Relaxed surfaces of Nb5N6 (Cmmm)

Miller indices refer to the conventional cell with roughly a = 4.3 Å, b = 13.1 Å, c = 4.3 Å. A slab's termination, or an adsorbate's site, needn't be the most stable one. Unless it was free, the lattice is the bulk crystal's, which may come from another functional.

A (010) slab (12 N and 10 Nb atoms), relaxed in r2SCAN:
22
Lattice="4.3017 0 0 0 4.3147 0 0 0 26.2179" pbc="T T F"
N 0 0 7.368
N 2.151 2.157 7.49
Nb 2.151 0 7.813
Nb 0 2.157 7.814
N 2.151 0 9.748
N 0 2.157 9.742
Nb 2.151 2.157 9.838
Nb 2.151 0 11.775
Nb 0 2.157 11.805
N 2.151 2.157 12.109
N 0 0 12.156
N 2.151 0 14.109
N 0 2.157 14.062
Nb 0 0 14.413
Nb 2.151 2.157 14.443
Nb 2.151 0 16.38
N 0 0 16.476
N 2.151 2.157 16.47
Nb 0 0 18.404
Nb 2.151 2.157 18.404
N 2.151 0 18.728
N 0 2.157 18.85

A (010) slab with H added as an adsorbate (1 H, 24 N and 20 Nb atoms), relaxed in r2SCAN with the first 30 atoms held:
45
Lattice="4.3017 4.3147 0 -4.3017 4.3147 0 0 0 26.2179" pbc="T T F"
N 0 0 6.118
N 0 4.315 6.118
N -2.151 2.157 6.24
N 2.151 2.157 6.24
Nb 0 2.157 6.564
Nb -2.151 4.315 6.563
Nb 2.151 4.315 6.563
Nb 0 6.472 6.564
N 0 2.157 8.492
N -2.151 4.315 8.498
N 2.151 4.315 8.498
N 0 6.472 8.492
Nb -2.151 2.157 8.588
Nb 2.151 2.157 8.588
Nb -2.151 4.315 10.525
Nb 2.151 4.315 10.525
Nb 0 2.157 10.555
Nb 0 6.472 10.555
N 0 0 10.906
N -2.151 2.157 10.859
N 2.151 2.157 10.859
N 0 4.315 10.906
N 0 2.157 12.812
N 0 6.472 12.812
N -2.151 4.315 12.859
N 2.151 4.315 12.859
Nb 0 0 13.163
Nb -2.151 2.157 13.193
Nb 2.151 2.157 13.193
Nb 0 4.315 13.163
Nb -2.153 4.315 15.119
Nb 2.149 4.314 15.119
N -0.002 0.003 15.225
N 2.149 2.157 15.223
N -0.002 4.311 15.225
N 2.148 6.472 15.222
Nb -0.005 4.366 17.152
Nb -2.103 6.472 17.154
Nb 2.089 6.472 17.153
Nb -0.005 8.578 17.152
N -2.156 4.314 17.486
N 2.146 4.315 17.486
N -0.007 6.472 17.656
N -0.007 2.157 17.89
H -0.009 2.157 18.912

A (010) slab (24 N and 20 Nb atoms), relaxed in HSE06+D4 with the first 30 atoms held:
44
Lattice="4.3017 4.3147 0 -4.3017 4.3147 0 0 0 26.2179" pbc="T T F"
N 0 0 6.118
N 0 4.315 6.118
N -2.151 2.157 6.24
N 2.151 2.157 6.24
Nb 0 2.157 6.564
Nb -2.151 4.315 6.563
Nb 2.151 4.315 6.563
Nb 0 6.472 6.564
N 0 2.157 8.492
N -2.151 4.315 8.498
N 2.151 4.315 8.498
N 0 6.472 8.492
Nb -2.151 2.157 8.588
Nb 2.151 2.157 8.588
Nb -2.151 4.315 10.525
Nb 2.151 4.315 10.525
Nb 0 2.157 10.555
Nb 0 6.472 10.555
N 0 0 10.906
N -2.151 2.157 10.859
N 2.151 2.157 10.859
N 0 4.315 10.906
N 0 2.157 12.812
N 0 6.472 12.812
N -2.151 4.315 12.859
N 2.151 4.315 12.859
Nb 0 0 13.163
Nb -2.151 2.157 13.193
Nb 2.151 2.157 13.193
Nb 0 4.315 13.163
Nb -2.151 4.315 15.105
Nb 2.151 4.315 15.105
N 0 0 15.19
N -2.151 2.157 15.187
N 2.151 2.157 15.187
N 0 4.315 15.19
Nb 0 0 17.099
Nb -2.151 2.157 17.101
Nb 2.151 2.157 17.101
Nb 0 4.315 17.099
N -2.151 4.315 17.419
N 2.151 4.315 17.419
N 0 2.157 17.524
N 0 6.472 17.524

A (010) slab with H added as an adsorbate (1 H, 24 N and 20 Nb atoms), relaxed in HSE06+D4 with the first 30 atoms held:
45
Lattice="4.3017 4.3147 0 -4.3017 4.3147 0 0 0 26.2179" pbc="T T F"
N 0 0 6.118
N 0 4.315 6.118
N -2.151 2.157 6.24
N 2.151 2.157 6.24
Nb 0 2.157 6.564
Nb -2.151 4.315 6.563
Nb 2.151 4.315 6.563
Nb 0 6.472 6.564
N 0 2.157 8.492
N -2.151 4.315 8.498
N 2.151 4.315 8.498
N 0 6.472 8.492
Nb -2.151 2.157 8.588
Nb 2.151 2.157 8.588
Nb -2.151 4.315 10.525
Nb 2.151 4.315 10.525
Nb 0 2.157 10.555
Nb 0 6.472 10.555
N 0 0 10.906
N -2.151 2.157 10.859
N 2.151 2.157 10.859
N 0 4.315 10.906
N 0 2.157 12.812
N 0 6.472 12.812
N -2.151 4.315 12.859
N 2.151 4.315 12.859
Nb 0 0 13.163
Nb -2.151 2.157 13.193
Nb 2.151 2.157 13.193
Nb 0 4.315 13.163
Nb -2.152 4.315 15.094
Nb 2.15 4.315 15.094
N -0.001 0.004 15.193
N -2.149 2.157 15.19
N 2.148 2.157 15.19
N -0.001 4.311 15.193
Nb -0.001 4.374 17.098
Nb -2.09 6.472 17.099
Nb 2.089 6.472 17.099
Nb -0.001 8.57 17.098
N -2.152 4.315 17.43
N 2.15 4.315 17.43
N -0.001 6.472 17.59
N -0.001 2.157 17.819
H -0.001 2.157 18.837
